Relaxed surfaces of RbCsSiTe3 (C2/m)

Miller indices refer to the conventional cell with roughly a = 14.5 Å, b = 7.7 Å, c = 10.5 Å, beta = 121.2°. A slab's termination, or an adsorbate's site, needn't be the most stable one. Unless it was free, the lattice is the bulk crystal's, which may come from another functional.

A (11-1) slab (4 Cs, 4 Rb, 4 Si and 12 Te atoms), relaxed in r2SCAN+rVV10 with the first 8 atoms held:
24
Lattice="8.2118 0 0 0.1931 9.9672 0 0 0 27.0573" pbc="T T F"
Cs 2.411 2.746 11.825
Te 3.921 6.36 11.965
Te 5.288 0.256 12.337
Rb 8.126 7.752 12.721
Rb 6.096 3.495 14.336
Te 0.53 1.024 14.721
Te 2.09 4.887 15.092
Cs 3.6 8.501 15.233
Te 4.171 3.877 8.545
Rb 1.588 6.341 8.613
Te 5.538 7.767 8.856
Cs 6.885 1.362 9.083
Si 5.356 5.457 9.991
Te 1.99 9.504 10.119
Te 7.499 4.638 10.925
Si 4.197 8.699 10.873
Te 6.724 6.609 16.133
Si 1.814 2.548 16.184
Te 4.021 1.743 16.939
Si 0.655 5.79 17.066
Cs 7.338 9.884 17.974
Te 0.473 3.48 18.201
Rb 4.423 4.906 18.444
Te 1.84 7.37 18.512

A (110) slab (4 Cs, 4 Rb, 4 Si and 12 Te atoms), relaxed in r2SCAN+rVV10 with the first 12 atoms held:
24
Lattice="8.2118 0 0 -3.4064 9.369 0 0 0 28.2543" pbc="T T F"
Te 4.129 5.756 11.506
Si -2.826 7.874 11.599
Rb 3.321 2 12.122
Te 7.328 0.454 12.464
Te -0.67 7.86 12.79
Cs -1.205 4.213 13.526
Cs 2.411 7.003 14.728
Te 1.876 3.355 15.464
Te 5.496 1.393 15.79
Rb -2.115 9.215 16.133
Si 4.032 3.341 16.655
Te 5.288 5.459 16.748
Cs 5.868 5.034 8.29
Te 5.403 1.488 8.974
Te -2.507 8.878 9.25
Rb 1.442 7.481 9.917
Si 7.599 1.475 10.068
Te 0.662 3.59 10.12
Te 0.544 7.626 18.135
Si 5.225 0.371 18.186
Rb -0.236 3.735 18.338
Te 3.713 2.337 19.004
Te 7.421 0.358 19.28
Cs 3.549 6.181 19.965

A (001) slab (4 Cs, 4 Rb, 4 Si and 12 Te atoms), relaxed in r2SCAN+rVV10:
24
Lattice="7.6888 0 0 -3.8444 7.2563 0 0 0 32.7025" pbc="T T F"
Te 0 4.668 8.1
Cs 3.844 4.529 8.4
Te 3.844 1.185 9.851
Si 0 6.005 10.151
Rb 0 1.802 10.385
Te -1.889 5.314 11.791
Te 1.889 5.314 11.791
Rb 3.844 1.953 13.406
Si 0 4.729 13.462
Te 0 2.307 13.914
Cs 3.844 6.044 15.114
Te 0 6.205 15.434
Te 3.844 2.852 17.268
Cs 0 3.014 17.588
Te 3.844 6.751 18.789
Si 3.844 4.329 19.24
Rb 0 7.105 19.297
Te -1.955 3.744 20.911
Te 1.955 3.744 20.911
Rb 0 -0.001 22.317
Si 3.844 3.053 22.551
Te 3.844 0.616 22.852
Cs 0 4.529 24.302
Te 3.844 4.39 24.602

A (100) slab (6 Cs, 6 Rb, 6 Si and 18 Te atoms), relaxed in r2SCAN+rVV10 with the first 4 atoms held:
36
Lattice="7.6888 0 0 0 10.5295 0 0 0 35.0209" pbc="T T F"
Rb 3.844 3.487 16.805
Te 0 2.941 16.945
Te 3.844 6.876 18.076
Rb 0 6.329 18.215
Te 4.994 10.361 8.699
Cs 2.817 3.009 9.398
Te 6.68 3.6 9.43
Si 6.512 1.246 9.892
Rb 6.835 7.415 10.328
Te 3.024 6.617 10.698
Te 0.129 0.223 11.669
Rb 3.743 9.911 12.173
Si 3.387 5.739 12.962
Te 3.529 3.288 13.214
Cs 7.397 3.695 13.261
Te 5.397 6.904 14.127
Te 1.671 6.824 14.602
Cs 7.484 10.042 15.467
Te 3.645 10.337 15.734
Si 3.672 7.873 15.83
Si 0.172 1.943 19.191
Te 0.199 10.008 19.287
Cs 4.049 10.303 19.553
Te 2.173 2.992 20.418
Te 6.136 2.912 20.894
Cs 4.136 6.122 21.76
Te 0.316 6.528 21.806
Si 0.458 4.077 22.059
Rb 0.102 10.435 22.848
Te 3.715 9.593 23.352
Te 0.821 3.199 24.323
Rb 4.699 2.401 24.693
Si 5.022 8.57 25.128
Te 4.853 6.216 25.591
Cs 1.028 6.807 25.623
Te 6.539 9.984 26.322

A (20-1) slab (4 Cs, 4 Rb, 4 Si and 12 Te atoms), relaxed in r2SCAN+rVV10:
24
Lattice="7.6888 0 0 -3.8444 9.198 0 0 0 29.7257" pbc="T T F"
Te 0 5.351 8.514
Rb 3.844 5.585 8.716
Cs 0 1.708 9.727
Te 3.844 1.967 9.819
Si 0 6.03 10.873
Te -1.893 7.736 11.374
Te 1.893 7.736 11.374
Si 3.844 0.29 11.611
Te 0 4.251 12.593
Cs 3.844 4.578 12.715
Te 3.844 1.072 13.951
Rb 0 0.904 14.541
Rb 0 6.859 15.184
Te 3.844 6.691 15.775
Cs 3.844 3.185 17.011
Te 0 3.512 17.133
Si 3.844 7.474 18.115
Te 1.893 0.027 18.352
Te 5.796 0.027 18.352
Si 0 1.734 18.853
Te 3.844 5.797 19.906
Cs 0 6.056 19.999
Rb 3.844 2.178 21.009
Te 0 2.412 21.212

A (021) slab (6 Cs, 6 Rb, 6 Si and 18 Te atoms), relaxed in r2SCAN+rVV10 with the first 18 atoms held:
36
Lattice="9.9691 0 0 2.6469 14.2692 0 0 0 27.9139" pbc="T T F"
Cs 4.053 13.324 11.726
Te 3.005 6.045 11.853
Te 7.732 0.415 12.22
Te 9.082 7.545 12.158
Te 3.84 1.915 12.524
Cs 5.439 8.905 12.651
Te 7.298 12.106 13.182
Si 5.401 0.18 13.314
Rb 6.26 4.511 13.337
Si 8.607 0.92 14.6
Rb 10.395 10.859 14.577
Te 9.357 3.263 14.732
Cs 1.247 6.464 15.263
Te 2.846 13.454 15.39
Te 6.276 0.685 15.694
Te 7.573 7.824 15.756
Te 3.681 9.325 16.061
Cs 2.633 2.045 16.188
Cs 4.197 6.047 8.281
Te 10.521 7.394 8.687
Te 6.614 8.749 8.96
Te 7.362 4.708 9.691
Si 8.177 7.024 9.754
Rb 9.059 11.032 10.09
Si 11.412 7.805 11.065
Rb 10.362 3.718 11.283
Te 2.226 10.13 11.352
Te 4.46 5.239 16.562
Rb 6.293 11.651 16.631
Si 5.243 7.565 16.849
Rb 7.596 4.337 17.824
Si 8.478 8.345 18.16
Te 9.293 10.661 18.223
Te 10.041 6.62 18.954
Te 6.134 7.975 19.227
Cs 2.489 9.322 19.633

A (11-2) slab (6 Cs, 6 Rb, 6 Si and 18 Te atoms), relaxed in r2SCAN+rVV10 with the first 16 atoms held:
36
Lattice="8.2118 0 0 3.7926 14.2559 0 0 0 31.0863" pbc="T T F"
Te 4.129 1.698 12.487
Rb 1.484 4.094 13.206
Rb 3.514 8.63 13.584
Te 9.081 11.026 14.302
Si 5.386 2.455 14.467
Te 5.69 5.023 14.488
Te 7.542 1.357 14.929
Cs 6.203 13.494 14.914
Te 2.069 6.104 16.158
Cs 7.2 8.223 16.173
Te 3.921 2.438 16.599
Si 4.225 5.006 16.619
Te 4.322 10.691 16.784
Rb 9.889 13.087 17.503
Rb 8.126 3.368 17.881
Te 5.481 5.764 18.599
Te 7.77 6.833 8.186
Rb 5.11 9.045 9.25
Te 9.165 10.256 10.105
Si 8.914 7.674 10.151
Cs 5.819 4.592 10.526
Te 2.81 6.528 10.731
Te 5.611 11.379 11.935
Cs 10.656 13.374 11.859
Te 7.445 7.729 12.313
Si 7.796 10.291 12.305
Si 5.607 11.427 18.781
Te 5.958 13.989 18.774
Cs 2.747 8.343 19.227
Te 7.792 10.338 19.151
Te 6.801 0.933 20.355
Cs 3.792 2.87 20.56
Si 4.489 14.043 20.935
Te 4.238 11.462 20.981
Rb 8.293 12.672 21.837
Te 1.841 0.628 22.9

A (22-1) slab (8 Cs, 8 Rb, 8 Si and 24 Te atoms), relaxed in r2SCAN+rVV10 with the first 18 atoms held:
48
Lattice="8.2118 0 0 -3.2133 18.1131 0 0 0 30.3268" pbc="T T F"
Cs 2.411 5.133 12.846
Te 0.723 13.871 12.772
Si 4.032 1.023 13.32
Si 1.979 15.813 13.624
Cs 3.6 11.703 14.099
Te 5.288 2.965 14.172
Te 4.135 15.37 14.73
Rb 6.096 6.69 14.954
Te 0.515 17.318 15.134
Te 2.09 8.256 15.193
Rb 7.933 0.77 15.373
Te -1.53 10.203 15.597
Te 0.53 4.496 16.154
Cs -0.996 13.87 16.228
Si 0.626 9.761 16.703
Si 1.786 6.437 17.006
Cs 3.407 2.327 17.481
Te 1.882 11.702 17.554
Te 5.816 9.041 8.474
Rb 1.492 7.456 8.625
Te 2.032 10.902 8.821
Te 4.205 5.227 9.343
Cs 2.357 14.428 9.44
Si 4.222 10.529 9.873
Si 5.407 7.19 10.202
Cs 6.867 2.987 10.727
Te 5.381 12.551 10.726
Te -0.723 6.624 11.448
Te 3.945 8.698 11.715
Rb -0.283 10.222 11.8
Te 2.262 17.6 11.769
Rb -1.962 16.058 11.924
Te 1.848 1.474 12.269
Te 3.97 5.986 18.057
Rb 4.567 9.515 18.403
Rb 2.888 15.351 18.527
Te 0.342 7.973 18.558
Te -1.34 16.875 18.612
Te 6.541 0.836 18.878
Cs 7.163 4.473 19.599
Te 5.435 13.023 19.601
Si 0.411 0.27 20.125
Si -1.618 15.044 20.453
Cs 0.247 11.145 20.887
Te 1.613 2.233 20.984
Te 0.573 14.672 21.506
Rb 4.326 0.004 21.701
Te 5.001 16.532 21.853

A (31-1) slab (6 Cs, 6 Rb, 6 Si and 18 Te atoms), relaxed in r2SCAN+rVV10 with the first 14 atoms held:
36
Lattice="9.9691 0 0 -4.1981 12.3435 0 0 0 29.5259" pbc="T T F"
Te -0.358 8.475 12.278
Te 5.97 4.617 13.16
Si 1.203 6.909 13.366
Rb -0.745 2.558 13.72
Te 3.534 7.97 13.723
Te 2.353 0.72 14.079
Cs 1.4 11.191 14.381
Cs 7.177 7.699 15.144
Te 0.453 5.826 15.447
Rb 3.55 3.988 15.806
Te 5.043 10.919 15.803
Si -2.595 11.98 16.16
Te 6.805 1.929 16.366
Te -1.034 10.414 17.248
Te 6.734 2.495 8.094
Si 8.027 1.286 9.675
Rb 2.156 8.691 9.748
Te 0.366 1.782 10.129
Te 5.415 7.434 10.103
Cs -1.521 5.285 10.173
Cs 4.105 2.073 10.84
Te 2.809 11.958 11.116
Te 2.118 5.245 11.602
Rb 6.165 10.706 11.892
Si 4.492 6.252 12.042
Si 8.283 0.294 17.484
Rb 2.412 8.183 17.633
Te 0.688 1.301 17.924
Te 5.768 6.931 18.41
Cs -1.299 4.473 18.686
Cs 4.327 1.26 19.353
Te 2.44 4.764 19.397
Te 3.162 11.456 19.423
Rb 6.421 10.198 19.778
Si 4.748 5.26 19.85
Te 6.041 4.05 21.432

A (131) slab (10 Cs, 10 Rb, 10 Si and 30 Te atoms), relaxed in r2SCAN+rVV10 with the first 28 atoms held:
60
Lattice="9.9691 0 0 5.4528 21.4227 0 0 0 30.6957" pbc="T T F"
Cs 11.21 15.805 12.901
Rb 3.55 3.341 13.035
Rb 12.03 11.358 12.95
Cs 9.824 20.316 13.084
Te 4.884 14.545 13.612
Si 11.172 7.09 13.688
Te 7.965 17.246 14.135
Te 10.422 4.802 14.205
Te 9.611 8.932 14.18
Te 8.776 13.116 14.16
Te 3.534 7.503 14.728
Si 7.215 14.958 14.652
Cs 8.563 1.732 15.256
Rb 4.867 18.707 15.306
Cs 7.177 6.243 15.439
Rb 6.356 10.69 15.39
Te 2.237 0.472 15.967
Si 4.009 14.439 16.044
Te 5.318 3.173 16.491
Te 12.417 16.281 16.536
Te 11.582 20.465 16.516
Te 3.259 12.151 16.56
Si 4.568 0.884 17.008
Te 6.34 14.852 17.084
Cs 11.369 9.081 17.612
Rb 2.22 4.634 17.661
Rb 9.162 18.039 17.746
Cs 9.983 13.592 17.795
Cs 5.579 1.05 8.31
Te 14.684 21.099 8.914
Te 8.645 19.875 9.402
Te 2.38 2.548 9.48
Si 1.601 0.261 9.903
Cs 8.312 8.54 10.698
Rb 9.356 3.85 10.897
Rb 6.208 17.81 10.909
Te 2.032 7.218 11.252
Si 13.802 21.096 11.326
Te 5.94 5.82 11.733
Te 6.794 1.539 11.827
Te 5.154 9.971 11.854
Te 13.018 18.852 11.999
Si 4.393 7.668 12.265
Te 0.702 0.116 12.36
Te 5.069 7.858 18.335
Si 1.378 0.306 18.43
Te 8.175 10.545 18.696
Te 6.069 19.426 18.841
Te 8.946 6.436 18.868
Te 9.8 2.154 18.963
Te 3.739 0.757 19.444
Si 7.391 8.301 19.369
Rb 6.384 4.125 19.798
Rb 5.016 11.587 19.787
Cs 12.881 20.857 19.998
Si 4.17 7.713 20.793
Te 3.391 5.426 21.216
Te 2.579 9.522 21.294
Te 6.508 8.298 21.781
Cs 10.161 6.924 22.386

A (31-2) slab (6 Cs, 6 Rb, 6 Si and 18 Te atoms), relaxed in r2SCAN+rVV10 with the first 18 atoms held:
36
Lattice="9.9691 0 0 -3.1241 13.263 0 0 0 31.0698" pbc="T T F"
Te 6.435 0.183 12.665
Te 1.686 9.727 13.435
Te 1.034 4.373 13.583
Te -2.766 12.302 13.682
Te 6.551 6.948 13.83
Te 4.926 3.229 14.6
Rb 4.784 10.094 15.271
Cs 8.569 2.018 15.392
Si 2.595 3.963 15.445
Si 5.801 5.437 15.625
Cs -0.173 7.381 15.677
Rb 0.489 12.568 15.799
Te 3.47 6.17 16.47
Te 1.845 2.451 17.24
Te -1.931 10.36 17.388
Te 7.362 5.026 17.487
Te 3.586 12.935 17.635
Te 1.961 9.216 18.405
Rb 3.63 13.139 8.467
Te 0.834 11.567 9.824
Te 9.6 1.012 10.05
Te 4.772 10.511 10.745
Cs -1.616 9.369 11.602
Si 2.458 11.234 11.642
Si 5.679 12.751 11.786
Cs 2.783 1.375 11.898
Rb 3.391 6.747 12.385
Rb 5.005 2.653 18.685
Cs 5.613 8.024 19.172
Si -0.407 9.911 19.284
Si 2.814 11.428 19.428
Cs 0.043 0.031 19.467
Te 0.5 12.151 20.325
Te -1.204 8.387 21.02
Te 4.438 11.095 21.246
Rb 1.643 9.523 22.602
